Relaxed structures: Ibam SiS2(010) on Cmcm Sr2Ta2O7(010)

3 cells of SiS2(010) on 4 of Sr2Ta2O7(010), with [101] along [100]; the film is strained by +0.8% and −3.4% in the plane and +2.2% along its normal. The learned potential PET-MAD placed the film on the substrate, for up to three pairs of terminations. DFT then relaxed up to 6 Å on each side of the interface, with the rest of the substrate held and the rest of the film rigid, and the same atoms of each slab alone.

The interface (112 O, 48 S, 24 Si, 32 Sr and 32 Ta atoms), relaxed in r2SCAN+rVV10:
248
Lattice="-7.9098 0 0 -3.9549 -11.3787 0 0 0 57.6" pbc="T T F"
O -9.886 -8.521 6.611
O -5.931 -8.521 6.611
O -9.887 -5.721 6.623
O -5.932 -5.721 6.623
O -5.931 -2.831 6.611
O -1.976 -2.831 6.611
O -5.932 -0.032 6.623
O -1.977 -0.032 6.623
Sr -7.91 -7.122 7.116
Sr -3.955 -7.122 7.116
Sr -7.91 -1.433 7.116
Sr -3.955 -1.433 7.116
Ta -9.885 -9.961 7.73
Ta -5.931 -9.961 7.73
Ta -5.931 -4.272 7.73
Ta -1.976 -4.272 7.73
O -7.909 -9.956 8.093
O -3.954 -9.956 8.093
O -7.909 -4.267 8.093
O -3.955 -4.267 8.093
O -9.888 -11.348 9.46
O -5.933 -11.348 9.46
O -9.89 -8.555 9.452
O -5.935 -8.555 9.452
O -5.933 -5.659 9.46
O -1.978 -5.659 9.46
O -5.935 -2.866 9.452
O -1.98 -2.866 9.452
Sr -7.904 -9.955 10.696
Sr -3.95 -9.955 10.696
Ta -9.882 -7.111 10.684
Ta -5.928 -7.111 10.684
Sr -7.904 -4.266 10.696
Sr -3.95 -4.266 10.696
Ta -5.928 -1.421 10.684
Ta -1.973 -1.421 10.684
O -7.91 -7.112 10.893
O -3.955 -7.112 10.893
O -7.91 -1.422 10.893
O -3.955 -1.422 10.893
O -9.887 -8.534 12.174
O -5.932 -8.534 12.174
O -5.932 -5.689 12.174
O -1.977 -5.689 12.174
O -5.932 -2.845 12.174
O -1.977 -2.845 12.174
O -5.932 0 12.174
O -1.977 0 12.174
O -7.91 -9.956 13.455
O -3.955 -9.956 13.455
O -7.91 -4.267 13.455
O -3.955 -4.267 13.455
Sr -7.91 -7.112 13.629
Sr -3.955 -7.112 13.629
Sr -7.91 -1.422 13.629
Sr -3.955 -1.422 13.629
Ta -9.887 -9.956 13.671
Ta -5.932 -9.956 13.671
Ta -5.932 -4.267 13.671
Ta -1.977 -4.267 13.671
O -9.887 -8.486 14.879
O -5.932 -8.486 14.879
O -9.887 -5.737 14.879
O -5.932 -5.737 14.879
O -5.932 -2.796 14.879
O -1.977 -2.796 14.879
O -5.932 -0.048 14.879
O -1.977 -0.048 14.879
O -7.91 -7.112 16.238
O -3.955 -7.112 16.238
O -7.91 -1.422 16.238
O -3.955 -1.422 16.238
Ta -9.887 -7.112 16.525
Ta -5.932 -7.112 16.525
Ta -5.932 -1.422 16.525
Ta -1.977 -1.422 16.525
O -9.887 -8.472 17.796
O -5.932 -8.472 17.796
O -9.887 -5.751 17.796
O -5.932 -5.751 17.796
O -5.932 -2.783 17.796
O -1.977 -2.783 17.796
O -5.932 -0.062 17.796
O -1.977 -0.062 17.796
Sr -7.91 -9.956 17.962
Sr -3.955 -9.956 17.962
Sr -7.91 -4.267 17.962
Sr -3.955 -4.267 17.962
Sr -9.887 -7.112 19.978
Sr -5.932 -7.112 19.978
Sr -5.932 -1.422 19.978
Sr -1.977 -1.422 19.978
O -7.91 -11.317 20.144
O -3.955 -11.317 20.144
O -7.91 -8.596 20.144
O -3.955 -8.596 20.144
O -7.91 -5.627 20.144
O -3.955 -5.627 20.144
O -7.91 -2.907 20.144
O -3.955 -2.907 20.144
Ta -7.91 -9.956 21.416
Ta -3.955 -9.956 21.416
Ta -7.91 -4.267 21.416
Ta -3.955 -4.267 21.416
O -9.887 -9.956 21.702
O -5.932 -9.956 21.702
O -5.932 -4.267 21.702
O -1.977 -4.267 21.702
O -7.91 -11.331 23.061
O -3.955 -11.331 23.061
O -7.91 -8.582 23.061
O -3.955 -8.582 23.061
O -7.91 -5.641 23.061
O -3.955 -5.641 23.061
O -7.91 -2.893 23.061
O -3.955 -2.893 23.061
Sr -9.887 -9.956 24.312
Sr -5.932 -9.956 24.312
Ta -7.91 -7.112 24.27
Ta -3.955 -7.112 24.27
Sr -5.932 -4.267 24.312
Sr -1.977 -4.267 24.312
Ta -7.91 -1.422 24.27
Ta -3.955 -1.422 24.27
O -9.887 -7.112 24.485
O -5.932 -7.112 24.485
O -5.932 -1.422 24.485
O -1.977 -1.422 24.485
O -7.91 -8.534 25.766
O -3.955 -8.534 25.766
O -7.91 -5.689 25.766
O -3.955 -5.689 25.766
O -7.91 -2.845 25.766
O -3.955 -2.845 25.766
O -3.955 0 25.766
O 0 0 25.766
O -5.933 -9.969 26.982
O -1.977 -4.228 27.033
O -9.887 -9.954 27.147
O -5.932 -4.324 27.096
Sr -9.89 -7.127 27.242
Sr -5.931 -7.095 27.247
Sr -5.934 -1.427 27.221
Sr -1.976 -1.43 27.247
Ta -7.889 -9.957 27.256
Ta -3.977 -9.958 27.259
Ta -7.916 -4.274 27.259
Ta -3.948 -4.27 27.261
O -7.907 -2.778 28.436
O -3.954 -2.764 28.421
O -7.805 -11.357 28.535
O -4.06 -11.364 28.527
O -7.791 -8.473 28.45
O -4.077 -8.474 28.453
O -8.036 -5.695 28.515
O -3.827 -5.682 28.529
O -9.89 -7.367 29.815
O -5.933 -1.296 29.76
O -5.932 -6.928 29.902
O -1.976 -1.532 29.901
Ta -7.921 -7.177 30.195
Ta -3.945 -7.174 30.208
Ta -7.877 -1.493 30.192
Ta -3.988 -1.484 30.186
Sr -1.984 -4.26 30.67
Sr -5.93 -10.137 30.762
Sr -9.888 -10.018 30.892
O -4.06 -2.984 31.215
O -7.821 -8.633 31.291
O -4.045 -8.637 31.292
Sr -5.937 -4.553 31.286
O -7.815 -2.967 31.264
O -8.089 -5.774 31.354
O -3.787 -5.787 31.389
O -7.892 -0.094 31.364
O -3.961 -0.105 31.387
S -9.656 -6.806 33.901
S -2.175 -2.699 33.915
S -5.779 -10.467 34.014
S -10.017 -10.368 34.03
S -6.043 -6.516 33.98
S -5.796 -2.94 34.046
Si -3.95 -10.412 35.102
Si -9.842 -8.534 35.116
Si -7.886 -6.657 35.059
Si -3.938 -2.841 35.093
Si -1.986 -0.927 35.079
Si -5.913 -4.75 35.175
S -8.045 -8.419 36.248
S -3.762 -1.063 36.245
S -8.103 -0.831 36.223
S -3.733 -8.636 36.253
S -7.732 -4.892 36.257
S -4.086 -4.624 36.257
S -9.682 -10.55 38.802
S -6.094 -10.318 38.801
S -5.728 -6.758 38.802
S -10.049 -6.525 38.801
S -1.773 -2.965 38.802
S -6.094 -2.732 38.801
Si -7.889 -10.433 39.941
Si -3.934 -6.64 39.941
Si -7.889 -2.847 39.941
Si -5.91 -8.539 39.953
Si -1.956 -4.746 39.953
Si -5.91 -0.953 39.953
S -7.706 -8.652 41.09
S -4.113 -8.423 41.089
S -3.751 -4.859 41.09
S -8.068 -4.63 41.089
S -7.706 -1.066 41.09
S -4.113 -0.837 41.089
S -5.728 -10.55 43.652
S -10.049 -10.318 43.652
S -9.682 -6.758 43.652
S -6.094 -6.525 43.652
S -5.728 -2.965 43.652
S -2.139 -2.732 43.652
Si -3.934 -10.433 44.792
Si -9.865 -8.539 44.803
Si -7.889 -6.64 44.792
Si -5.91 -4.746 44.803
Si -3.934 -2.847 44.792
Si -1.956 -0.953 44.803
S -3.751 -8.652 45.941
S -8.068 -8.423 45.94
S -7.706 -4.859 45.941
S -4.113 -4.63 45.94
S -3.751 -1.066 45.941
S -8.068 -0.837 45.94
S -9.677 -10.553 48.575
S -6.102 -10.321 48.577
S -5.722 -6.76 48.575
S -10.056 -6.528 48.577
S -1.767 -2.967 48.575
S -6.102 -2.735 48.577
Si -7.891 -10.436 49.727
Si -5.912 -8.541 49.729
Si -3.936 -6.643 49.727
Si -1.957 -4.748 49.729
Si -7.891 -2.85 49.727
Si -5.912 -0.955 49.729
S -7.694 -8.663 50.889
S -4.13 -8.417 50.889
S -3.739 -4.87 50.889
S -8.085 -4.624 50.889
S -7.694 -1.077 50.889
S -4.13 -0.831 50.889

The strained slab of Ibam SiS2(010) alone (48 S and 24 Si atoms), relaxed in r2SCAN+rVV10:
72
Lattice="-7.9098 0 0 -3.9549 -11.3787 0 0 0 30.24" pbc="T T F"
S -5.723 -10.567 6.601
S -10.069 -10.323 6.602
S -9.677 -6.775 6.601
S -6.114 -6.529 6.601
S -5.723 -2.982 6.602
S -2.159 -2.737 6.602
Si -3.941 -10.446 7.761
Si -9.875 -8.548 7.763
Si -7.896 -6.653 7.761
Si -5.92 -4.756 7.764
Si -3.942 -2.86 7.762
Si -1.965 -0.962 7.764
S -3.75 -8.666 8.916
S -8.086 -8.433 8.913
S -7.705 -4.874 8.916
S -4.131 -4.64 8.914
S -3.751 -1.08 8.917
S -8.086 -0.847 8.913
S -9.688 -10.559 11.552
S -6.1 -10.327 11.552
S -5.733 -6.766 11.552
S -10.054 -6.534 11.552
S -1.778 -2.973 11.552
S -6.1 -2.741 11.552
Si -7.895 -10.441 12.691
Si -5.916 -8.547 12.703
Si -3.94 -6.649 12.691
Si -1.961 -4.754 12.703
Si -7.895 -2.856 12.691
Si -5.916 -0.961 12.703
S -7.712 -8.66 13.841
S -4.119 -8.431 13.839
S -3.757 -4.867 13.841
S -8.074 -4.638 13.839
S -7.712 -1.074 13.841
S -4.119 -0.846 13.839
S -5.733 -10.559 16.402
S -10.054 -10.327 16.402
S -9.688 -6.766 16.402
S -6.1 -6.534 16.402
S -5.733 -2.973 16.402
S -2.145 -2.741 16.402
Si -3.94 -10.441 17.542
Si -7.895 -6.649 17.542
Si -3.94 -2.856 17.542
Si -9.871 -8.547 17.554
Si -5.916 -4.754 17.554
Si -1.961 -0.961 17.554
S -3.757 -8.66 18.691
S -8.074 -8.431 18.69
S -7.712 -4.867 18.691
S -4.119 -4.638 18.69
S -3.757 -1.074 18.691
S -8.074 -0.846 18.69
S -9.683 -10.562 21.326
S -6.107 -10.33 21.328
S -5.728 -6.769 21.326
S -10.062 -6.537 21.328
S -1.773 -2.976 21.326
S -6.107 -2.744 21.328
Si -7.896 -10.445 22.477
Si -5.918 -8.549 22.479
Si -3.942 -6.652 22.477
Si -1.963 -4.756 22.479
Si -7.896 -2.859 22.477
Si -5.918 -0.964 22.479
S -7.7 -8.671 23.639
S -4.136 -8.426 23.639
S -3.745 -4.878 23.639
S -8.09 -4.633 23.639
S -7.7 -1.086 23.639
S -4.136 -0.84 23.639
